Relaxed structures from a DFT study of the aqueous cleavage of the Ge-H bond of Ge(OH)3-H by water; 3 further explicit waters

They can include metastable forms and fragments. Learned potentials proposed many of the starting structures.

The reactants' complex (1 Ge, 12 H and 7 O atoms, singlet), relaxed in B3LYP-D4 in a continuum of water:
20
pbc="F F F"
O 1.577 -0.729 -0.586
Ge 1.143 0.688 -1.608
O 1.046 2.132 -0.557
O -0.45 0.345 -2.346
H 2.151 0.922 -2.722
O 1.494 -0.124 2.068
O -2.073 -0.372 -0.191
O -0.735 1.362 1.43
O -0.443 -2.535 -0.118
H 1.644 -0.49 0.378
H 0.403 1.989 0.179
H -1.126 0.133 -1.66
H 2.199 0.472 2.364
H 0.693 0.446 1.989
H -1.62 -1.252 -0.118
H -3.026 -0.55 -0.197
H -1.339 0.763 0.924
H -1.298 1.902 2.004
H -0.565 -3.139 -0.866
H 0.325 -1.964 -0.369

The products' complex (1 Ge, 12 H and 7 O atoms, singlet), relaxed in B3LYP-D4 in a continuum of water:
20
pbc="F F F"
O -2.636 0.688 1.521
Ge -1.128 0.137 0.769
O -1.508 -1.05 -0.478
O -0.209 -0.474 2.147
H -4.027 2.099 -0.957
O -0.255 1.469 -0.066
O 0.678 -1.83 -1.866
O 2.104 0.336 -0.957
O 2.361 -0.995 1.44
H -3.262 1.044 0.869
H -0.705 -1.361 -0.982
H 0.739 -0.672 1.915
H 2.997 -0.572 2.037
H -0.07 2.213 0.531
H 1.299 -1.101 -1.626
H 1.071 -2.63 -1.486
H -3.933 1.395 -1.233
H 2.723 0.897 -1.448
H 2.429 -0.495 0.593
H 1.331 0.901 -0.722

An intermediate (1 Ge, 12 H and 7 O atoms, singlet), relaxed in B3LYP-D4 in a continuum of water:
20
pbc="F F F"
O -1.641 -2.379 0.027
Ge -1.129 -0.816 0.974
O 0.63 -1.356 0.888
O -1.682 0.269 -0.439
H -2.116 -1.135 2.108
O 1.121 2.395 0.541
O 0.36 1.252 -1.594
O -0.459 0.782 1.86
O 1.701 -0.951 -1.567
H -1.079 -2.54 -0.747
H 1.177 -0.743 1.406
H -2.18 -0.274 -1.072
H 0.542 1.797 1.119
H 2.037 2.208 0.799
H 0.935 0.411 -1.699
H 0.769 1.774 -0.797
H -0.526 0.888 -1.194
H -1.186 1.266 2.279
H 1.4 -1.616 -2.205
H 1.326 -1.23 -0.688
